Relaxed structures: P63/mmc MoS2(0001) on Fd-3m Ge(111)

7 cells of MoS2(0001) on 4 of Ge(111), with [1-540] along [10-1]; the film is strained by −4.7% and −4.7% in the plane and +2.9% along its normal. The learned potential PET-MAD placed the film on the substrate, for up to three pairs of terminations. DFT then relaxed up to 6 Å on each side of the interface, with the rest of the substrate held and the rest of the film rigid, and the same atoms of each slab alone.

The interface (56 Ge, 4 H, 28 Mo and 56 S atoms), relaxed in r2SCAN+rVV10:
144
Lattice="8.0016 0 0 -4.0008 6.9296 0 0 0 60.48" pbc="T T F"
H 2.011 1.156 6.836
H 6.012 1.156 6.836
H 0.01 4.621 6.836
H 4.011 4.621 6.836
Ge 2.009 1.157 8.377
Ge 6.01 1.157 8.377
Ge 0.009 4.622 8.377
Ge 4.01 4.622 8.377
Ge 0.008 2.312 9.157
Ge 4.009 2.312 9.157
Ge -1.992 5.776 9.157
Ge 2.008 5.776 9.157
Ge 0.007 2.311 11.602
Ge 4.008 2.311 11.602
Ge -1.993 5.775 11.602
Ge 2.008 5.775 11.602
Ge 0.007 0.001 12.424
Ge 4.008 0.001 12.424
Ge -1.993 3.465 12.424
Ge 2.007 3.465 12.424
Ge 0 0 14.873
Ge 4.001 0 14.873
Ge -2 3.465 14.873
Ge 2 3.465 14.873
Ge 2 1.155 15.689
Ge 6.001 1.155 15.689
Ge 0 4.62 15.689
Ge 4.001 4.62 15.689
Ge 2 1.155 18.139
Ge 6.001 1.155 18.139
Ge 0 4.62 18.139
Ge 4.001 4.62 18.139
Ge 0 2.31 18.956
Ge 4.001 2.31 18.956
Ge -2 5.775 18.956
Ge 2 5.775 18.956
Ge 0 2.31 21.406
Ge 4.001 2.31 21.406
Ge -2 5.775 21.406
Ge 2 5.775 21.406
Ge 0 0 22.223
Ge 4.001 0 22.223
Ge -2 3.465 22.223
Ge 2 3.465 22.223
Ge 0.013 0.011 24.674
Ge 4.014 0.013 24.677
Ge -1.987 3.48 24.689
Ge 2.009 3.477 24.676
Ge 2.008 1.172 25.486
Ge 6.01 1.166 25.492
Ge 0.016 4.641 25.505
Ge 4.001 4.637 25.495
Ge 2.025 1.158 27.942
Ge 6.04 1.208 27.96
Ge -0.034 4.611 27.977
Ge 4.074 4.63 27.963
Ge 2.016 5.787 28.622
Ge 4.009 2.317 28.749
Ge 0.05 2.312 28.806
Ge -1.982 5.817 28.844
S 1 0.13 31.424
S 3.853 1.121 31.428
S 6.731 2.108 31.435
S 1.571 3.081 31.433
S 4.43 4.068 31.437
S -0.724 5.074 31.443
S 2.136 6.045 31.413
Mo 5.567 0.777 33.037
Mo -1.862 3.751 33.045
Mo 1.006 4.739 33.048
Mo 3.856 5.735 33.033
Mo -1.293 6.722 33.046
Mo 0.425 1.775 33.056
Mo 3.287 2.754 33.053
S 2.146 6.063 34.649
S 0.996 0.116 34.656
S 3.863 1.105 34.657
S 6.707 2.098 34.656
S 1.573 3.093 34.663
S 4.426 4.087 34.655
S -0.714 5.071 34.654
S 5.589 0.817 37.815
S 0.445 1.806 37.815
S 3.302 2.796 37.815
S -1.842 3.786 37.815
S 1.016 4.776 37.815
S 3.874 5.766 37.815
S -1.27 6.756 37.815
Mo 1.016 0.156 39.417
Mo 3.874 1.146 39.417
Mo 6.731 2.136 39.417
Mo 1.587 3.126 39.417
Mo 4.445 4.116 39.417
Mo -0.699 5.106 39.417
Mo 2.159 6.096 39.417
S 5.589 0.817 41.02
S 0.445 1.807 41.02
S 3.303 2.797 41.02
S -1.841 3.787 41.02
S 1.016 4.777 41.02
S 3.874 5.767 41.02
S -1.27 6.757 41.02
S 1.016 0.159 44.198
S 3.874 1.149 44.198
S 6.731 2.139 44.198
S 1.588 3.129 44.198
S 4.445 4.119 44.198
S -0.699 5.109 44.198
S 2.159 6.098 44.198
Mo 5.589 0.819 45.8
Mo 0.445 1.808 45.8
Mo 3.303 2.798 45.8
Mo -1.841 3.788 45.8
Mo 1.017 4.778 45.8
Mo 3.874 5.768 45.8
Mo -1.27 6.758 45.8
S 1.017 0.158 47.402
S 3.875 1.148 47.402
S 6.732 2.138 47.402
S 1.588 3.128 47.402
S 4.446 4.118 47.402
S -0.698 5.108 47.402
S 2.16 6.098 47.402
S 5.579 0.813 50.445
S 0.435 1.803 50.445
S 3.293 2.793 50.445
S -1.851 3.783 50.445
S 1.007 4.773 50.445
S 3.865 5.762 50.445
S -1.279 6.752 50.445
Mo 1.007 0.151 52.049
Mo 3.864 1.141 52.049
Mo 6.722 2.131 52.049
Mo 1.578 3.121 52.049
Mo 4.436 4.111 52.049
Mo -0.708 5.101 52.049
Mo 2.15 6.091 52.049
S 5.58 0.813 53.654
S 0.436 1.803 53.654
S 3.294 2.793 53.654
S -1.85 3.783 53.654
S 1.008 4.773 53.654
S 3.866 5.763 53.654
S -1.278 6.753 53.654

The strained slab of P63/mmc MoS2(0001) alone (28 Mo and 56 S atoms), relaxed in r2SCAN+rVV10:
84
Lattice="8.0016 0 0 -4.0008 6.9296 0 0 0 35.84" pbc="T T F"
S 1.034 0.191 6.835
S 3.892 1.181 6.835
S -1.252 2.171 6.835
S 1.606 3.161 6.835
S 4.464 4.151 6.835
S -0.68 5.141 6.835
S 2.177 6.131 6.835
Mo 5.606 0.852 8.441
Mo 0.462 1.842 8.441
Mo 3.319 2.832 8.441
Mo -1.824 3.821 8.441
Mo 1.033 4.811 8.441
Mo 3.891 5.801 8.441
Mo -1.253 6.791 8.441
S 1.035 0.191 10.049
S 3.892 1.181 10.049
S -1.252 2.171 10.049
S 1.606 3.161 10.049
S 4.464 4.151 10.049
S -0.68 5.141 10.049
S 2.178 6.131 10.049
S 5.603 0.844 13.126
S 0.459 1.834 13.126
S 3.317 2.824 13.126
S -1.827 3.813 13.126
S 1.031 4.803 13.126
S 3.888 5.793 13.126
S -1.255 6.783 13.126
Mo 1.03 0.183 14.728
Mo 3.888 1.173 14.728
Mo 6.746 2.163 14.728
Mo 1.602 3.153 14.728
Mo 4.46 4.143 14.728
Mo -0.684 5.133 14.728
Mo 2.174 6.123 14.728
S 5.603 0.844 16.331
S 0.459 1.834 16.331
S 3.317 2.824 16.331
S -1.827 3.814 16.331
S 1.031 4.804 16.331
S 3.889 5.794 16.331
S -1.255 6.784 16.331
S 1.031 0.186 19.51
S 3.888 1.176 19.51
S 6.746 2.166 19.51
S 1.602 3.156 19.51
S 4.46 4.146 19.51
S -0.684 5.136 19.51
S 2.174 6.126 19.51
Mo 5.604 0.846 21.111
Mo 0.46 1.835 21.111
Mo 3.317 2.825 21.111
Mo -1.827 3.815 21.111
Mo 1.031 4.805 21.111
Mo 3.889 5.795 21.111
Mo -1.255 6.785 21.111
S 1.031 0.186 22.713
S 3.889 1.175 22.713
S 6.747 2.165 22.713
S 1.603 3.155 22.713
S 4.461 4.145 22.713
S -0.683 5.135 22.713
S 2.174 6.125 22.713
S 5.594 0.84 25.756
S 0.45 1.83 25.756
S 3.308 2.82 25.756
S -1.836 3.81 25.756
S 1.022 4.8 25.756
S 3.879 5.79 25.756
S -1.265 6.779 25.756
Mo 1.021 0.178 27.36
Mo 3.879 1.168 27.36
Mo 6.737 2.158 27.36
Mo 1.593 3.148 27.36
Mo 4.45 4.138 27.36
Mo -0.693 5.128 27.36
Mo 2.164 6.118 27.36
S 5.595 0.84 28.965
S 0.451 1.83 28.965
S 3.309 2.82 28.965
S -1.835 3.81 28.965
S 1.023 4.8 28.965
S 3.88 5.79 28.965
S -1.264 6.78 28.965
